Relaxed structures: R-3m Bi2Te2S(0001) on R-3m Al4C3(0001)

4 cells of Bi2Te2S(0001) on 7 of Al4C3(0001), with [11-20] along [41-50]; the film is strained by +3.4% and +3.4% in the plane and −4.7% along its normal. The learned potential PET-MAD placed the film on the substrate, for up to three pairs of terminations. DFT then relaxed up to 6 Å on each side of the interface, with the rest of the substrate held and the rest of the film rigid, and the same atoms of each slab alone.

The interface (84 Al, 24 Bi, 63 C, 12 S and 24 Te atoms), relaxed in r2SCAN+rVV10:
207
Lattice="-1.6652 8.6527 0 -6.6608 -5.7685 0 0 0 67.2" pbc="T T F"
Al -6.663 -3.85 7.524
Al -4.997 -0.966 7.524
Al -1.667 -0.966 7.524
Al -6.662 1.918 7.524
Al -3.332 1.918 7.524
Al -4.997 4.802 7.524
Al -1.667 4.802 7.524
C -4.997 -2.89 7.76
C -6.663 -0.005 7.76
C -3.332 -0.005 7.76
C -4.997 2.879 7.76
C -1.667 2.879 7.76
C -3.332 5.763 7.76
C -1.667 8.647 7.76
Al -4.994 -2.888 9.702
Al -6.659 -0.004 9.702
Al -3.329 -0.004 9.702
Al -8.324 2.881 9.702
Al -4.994 2.881 9.702
Al -1.663 2.881 9.702
Al -3.329 5.765 9.702
C -6.661 -3.849 10.709
C -4.996 -0.965 10.709
C -1.665 -0.965 10.709
C -6.661 1.919 10.709
C -3.33 1.919 10.709
C -4.996 4.804 10.709
C -1.665 4.804 10.709
Al -6.66 -1.928 11.69
Al -3.329 -1.928 11.69
Al -4.994 0.957 11.69
Al -1.664 0.957 11.69
Al -6.66 3.841 11.69
Al -3.329 3.841 11.69
Al -1.664 6.725 11.69
C -6.661 -1.923 13.6
C -3.33 -1.923 13.6
C -4.996 0.961 13.6
C -1.665 0.961 13.6
C -6.661 3.846 13.6
C -3.33 3.846 13.6
C -1.665 6.73 13.6
Al -6.661 -3.846 13.937
Al -4.996 -0.961 13.937
Al -1.665 -0.961 13.937
Al -6.661 1.923 13.937
Al -3.33 1.923 13.937
Al -4.996 4.807 13.937
Al -1.665 4.807 13.937
Al -6.661 -1.923 15.755
Al -3.33 -1.923 15.755
Al -4.996 0.961 15.755
Al -1.665 0.961 15.755
Al -6.661 3.846 15.755
Al -3.33 3.846 15.755
Al -1.665 6.73 15.755
C -6.661 -3.846 16.093
C -4.996 -0.961 16.093
C -1.665 -0.961 16.093
C -6.661 1.923 16.093
C -3.33 1.923 16.093
C -4.996 4.807 16.093
C -1.665 4.807 16.093
Al -6.661 -3.846 18.005
Al -4.996 -0.961 18.005
Al -1.665 -0.961 18.005
Al -6.661 1.923 18.005
Al -3.33 1.923 18.005
Al -4.996 4.807 18.005
Al -1.665 4.807 18.005
C -6.661 -1.923 18.996
C -3.33 -1.923 18.996
C -4.996 0.961 18.996
C -1.665 0.961 18.996
C -6.661 3.846 18.996
C -3.33 3.846 18.996
C -1.665 6.73 18.996
Al -4.996 -2.884 19.987
Al -6.661 0 19.987
Al -3.33 0 19.987
Al 0 0 19.987
Al -4.996 2.884 19.987
Al -1.665 2.884 19.987
Al -3.33 5.768 19.987
C -4.996 -2.884 21.899
C -6.661 0 21.899
C -3.33 0 21.899
C 0 0 21.899
C -4.996 2.884 21.899
C -1.665 2.884 21.899
C -3.33 5.768 21.899
Al -6.661 -1.923 22.236
Al -3.33 -1.923 22.236
Al -4.996 0.961 22.236
Al -1.665 0.961 22.236
Al -6.661 3.846 22.236
Al -3.33 3.846 22.236
Al -1.665 6.73 22.236
Al -4.996 -2.884 24.055
Al -6.661 0 24.055
Al -3.33 0 24.055
Al 0 0 24.055
Al -4.996 2.884 24.055
Al -1.665 2.884 24.055
Al -3.33 5.768 24.055
C -6.661 -1.923 24.392
C -3.33 -1.923 24.392
C -4.996 0.961 24.392
C -1.665 0.961 24.392
C -6.661 3.846 24.392
C -3.33 3.846 24.392
C -1.665 6.73 24.392
Al -6.658 -1.916 26.306
Al -3.337 -1.921 26.306
Al -4.993 0.956 26.306
Al -1.664 0.965 26.304
Al -6.66 3.845 26.304
Al -3.331 3.847 26.308
Al -1.668 6.731 26.304
C -4.996 -2.881 27.291
C -6.659 0 27.29
C -3.333 0 27.291
C 0 0.001 27.282
C -4.994 2.885 27.291
C -1.666 2.887 27.291
C -3.332 5.768 27.291
Al -6.659 -3.838 28.284
Al -4.996 -0.96 28.319
Al -1.671 -0.962 28.283
Al -6.657 1.92 28.283
Al -3.331 1.914 28.298
Al -5.005 4.815 28.299
Al -1.656 4.814 28.298
C -6.67 -3.845 30.213
C -1.66 -0.966 30.213
C -6.66 1.933 30.212
C -3.334 1.919 30.235
C -5.002 4.815 30.236
C -1.659 4.811 30.235
C -4.997 -0.959 30.258
Al -0.003 0.005 30.441
Al -5.009 -2.882 30.532
Al -6.661 0.015 30.531
Al -3.326 -0.002 30.529
Al -4.998 2.893 30.47
Al -1.672 2.888 30.471
Al -3.331 5.77 30.472
Te -5.763 -3.3 33.627
Te -2.557 -0.446 33.629
Te -6.632 0.901 33.627
Te -3.318 3.863 33.6
Bi -1.7 1.937 35.339
Bi -5.791 3.43 35.343
Bi -2.456 6.23 35.336
Bi -4.986 -0.943 35.358
S -6.648 -5.752 36.968
S -4.073 1.525 36.973
S -0.914 4.376 36.971
S -4.969 5.679 36.97
Bi -5.815 -3.342 38.659
Bi -2.484 -0.458 38.659
Bi -6.647 0.985 38.659
Bi -3.317 3.869 38.659
Te -4.981 -0.938 40.359
Te -1.65 1.946 40.359
Te -5.813 3.389 40.359
Te -2.483 6.273 40.359
Te -6.639 -5.738 43.351
Te -3.308 -2.854 43.351
Te -7.472 -1.411 43.351
Te -4.141 1.473 43.351
Bi -5.808 -3.337 45.05
Bi -2.478 -0.452 45.05
Bi -6.641 0.99 45.05
Bi -3.31 3.874 45.05
S -4.976 -0.933 46.709
S -1.645 1.951 46.709
S -5.808 3.393 46.709
S -2.478 6.278 46.709
Bi -6.647 -5.745 48.37
Bi -3.317 -2.861 48.37
Bi -7.48 -1.419 48.37
Bi -4.149 1.465 48.37
Te -5.813 -3.341 50.07
Te -2.483 -0.457 50.07
Te -6.646 0.985 50.07
Te -3.316 3.869 50.07
Te -4.974 -0.931 53.062
Te -1.643 1.954 53.062
Te -5.806 3.396 53.062
Te -2.476 6.28 53.062
Bi -6.641 -5.74 54.762
Bi -3.31 -2.856 54.762
Bi -7.473 -1.414 54.762
Bi -4.143 1.471 54.762
S -5.801 -3.332 56.416
S -2.471 -0.448 56.416
S -6.634 0.994 56.416
S -3.303 3.878 56.416
Bi -4.977 -0.932 58.097
Bi -1.647 1.952 58.097
Bi -5.81 3.394 58.097
Bi -2.479 6.279 58.097
Te -6.639 -5.74 59.793
Te -3.309 -2.856 59.793
Te -7.472 -1.414 59.793
Te -4.141 1.47 59.793

The strained slab of R-3m Bi2Te2S(0001) alone (24 Bi, 12 S and 24 Te atoms), relaxed in r2SCAN+rVV10:
60
Lattice="-1.6652 8.6527 0 -6.6608 -5.7685 0 0 0 40.32" pbc="T T F"
Te -5.816 -3.356 7.07
Te -2.486 -0.471 7.068
Te -6.649 0.97 7.068
Te -3.318 3.855 7.067
Bi -4.981 -0.943 8.773
Bi -1.652 1.94 8.773
Bi -5.812 3.381 8.773
Bi -2.483 6.266 8.772
S -7.483 -1.437 10.439
S -4.152 1.447 10.44
S -8.315 2.89 10.438
S -4.985 5.774 10.438
Bi -5.816 -3.349 12.108
Bi -2.485 -0.465 12.108
Bi -6.649 0.977 12.108
Bi -3.318 3.862 12.108
Te -4.982 -0.945 13.808
Te -1.652 1.939 13.808
Te -5.815 3.381 13.808
Te -2.484 6.266 13.808
Te -6.64 -5.745 16.8
Te -3.31 -2.861 16.8
Te -7.473 -1.419 16.8
Te -4.142 1.466 16.8
Bi -5.809 -3.344 18.5
Bi -2.479 -0.459 18.5
Bi -6.642 0.983 18.5
Bi -3.312 3.867 18.5
S -4.977 -0.94 20.159
S -1.646 1.944 20.159
S -5.809 3.386 20.159
S -2.479 6.27 20.159
Bi -6.649 -5.752 21.82
Bi -3.318 -2.868 21.82
Bi -7.481 -1.426 21.82
Bi -4.151 1.458 21.82
Te -5.815 -3.348 23.52
Te -2.484 -0.464 23.52
Te -6.647 0.978 23.52
Te -3.317 3.862 23.52
Te -4.975 -0.938 26.512
Te -1.645 1.946 26.512
Te -5.808 3.389 26.512
Te -2.477 6.273 26.512
Bi -6.642 -5.747 28.211
Bi -3.312 -2.863 28.211
Bi -7.474 -1.421 28.211
Bi -4.144 1.463 28.211
S -5.803 -3.339 29.865
S -2.472 -0.455 29.865
S -6.635 0.987 29.865
S -3.305 3.871 29.865
Bi -4.978 -0.939 31.547
Bi -1.648 1.945 31.547
Bi -5.811 3.387 31.547
Bi -2.481 6.271 31.547
Te -6.641 -5.748 33.243
Te -3.31 -2.863 33.243
Te -7.473 -1.421 33.243
Te -4.143 1.463 33.243
